Relaxed structures: Ru(0001) on NaCl(110) (rock salt structure)

The metal film is strained to fit the substrate, and the learned potential PET-MAD placed it. DFT then relaxed the substrate's upper half and the film's two nearest planes, with the rest of the film rigid.

The substrate's slab alone (15 Cl and 15 Na atoms), relaxed in r2SCAN+rVV10:
30
Lattice="3.9366 5.5672 0 -7.8732 5.5672 0 0 0 28.0958" pbc="T T F"
Cl -5.898 5.567 5.5
Cl -1.961 5.567 5.5
Cl 1.975 5.567 5.5
Na -1.974 2.788 5.679
Na 1.963 2.788 5.679
Na -1.974 8.355 5.679
Na -7.864 5.569 7.423
Na -3.927 5.57 7.423
Na 0.01 5.569 7.423
Cl -3.937 2.784 7.505
Cl 0 2.784 7.505
Cl -3.937 8.351 7.505
Na -1.968 2.784 9.481
Na 1.968 2.784 9.481
Cl -5.905 5.567 9.481
Cl -1.968 5.567 9.481
Cl 1.968 5.567 9.481
Na -1.968 8.351 9.481
Cl -3.937 2.785 11.452
Cl -0.001 2.785 11.452
Na -3.95 5.572 11.539
Na -0.014 5.572 11.539
Na 3.923 5.572 11.539
Cl -3.937 8.352 11.452
Na -1.974 2.795 13.275
Na 1.963 2.795 13.275
Na -1.974 8.362 13.275
Cl -5.92 5.567 13.451
Cl -1.983 5.567 13.451
Cl 1.954 5.567 13.451

The strained film alone (44 Ru atoms), relaxed in r2SCAN+rVV10:
44
Lattice="3.9366 5.5672 0 -7.8732 5.5672 0 0 0 28.0958" pbc="T T F"
Ru -0.361 0.431 15.611
Ru -2.151 2.456 15.611
Ru 0.354 2.962 15.611
Ru -3.94 4.48 15.611
Ru -1.435 4.986 15.611
Ru 1.07 5.492 15.611
Ru -5.729 6.504 15.611
Ru -3.224 7.011 15.611
Ru -0.719 7.517 15.611
Ru -5.014 9.035 15.611
Ru -2.509 9.541 15.611
Ru -0.723 1.915 17.699
Ru -2.512 3.94 17.699
Ru -0.007 4.446 17.699
Ru 2.498 4.952 17.699
Ru -6.807 5.458 17.699
Ru -4.302 5.964 17.699
Ru -1.797 6.47 17.699
Ru 0.708 6.976 17.699
Ru -6.091 7.988 17.699
Ru -3.586 8.495 17.699
Ru -1.081 9.001 17.699
Ru -0.352 0.431 19.861
Ru -2.141 2.455 19.861
Ru 0.364 2.961 19.861
Ru -3.931 4.48 19.861
Ru -1.425 4.986 19.861
Ru 1.08 5.492 19.861
Ru -5.72 6.504 19.861
Ru -3.215 7.01 19.861
Ru -0.71 7.516 19.861
Ru -5.004 9.035 19.861
Ru -2.499 9.541 19.861
Ru -0.71 1.949 21.989
Ru -2.499 3.973 21.989
Ru 0.006 4.48 21.989
Ru 2.511 4.986 21.989
Ru -6.794 5.492 21.989
Ru -4.288 5.998 21.989
Ru -1.783 6.504 21.989
Ru 0.722 7.01 21.989
Ru -6.078 8.022 21.989
Ru -3.573 8.528 21.989
Ru -1.068 9.034 21.989
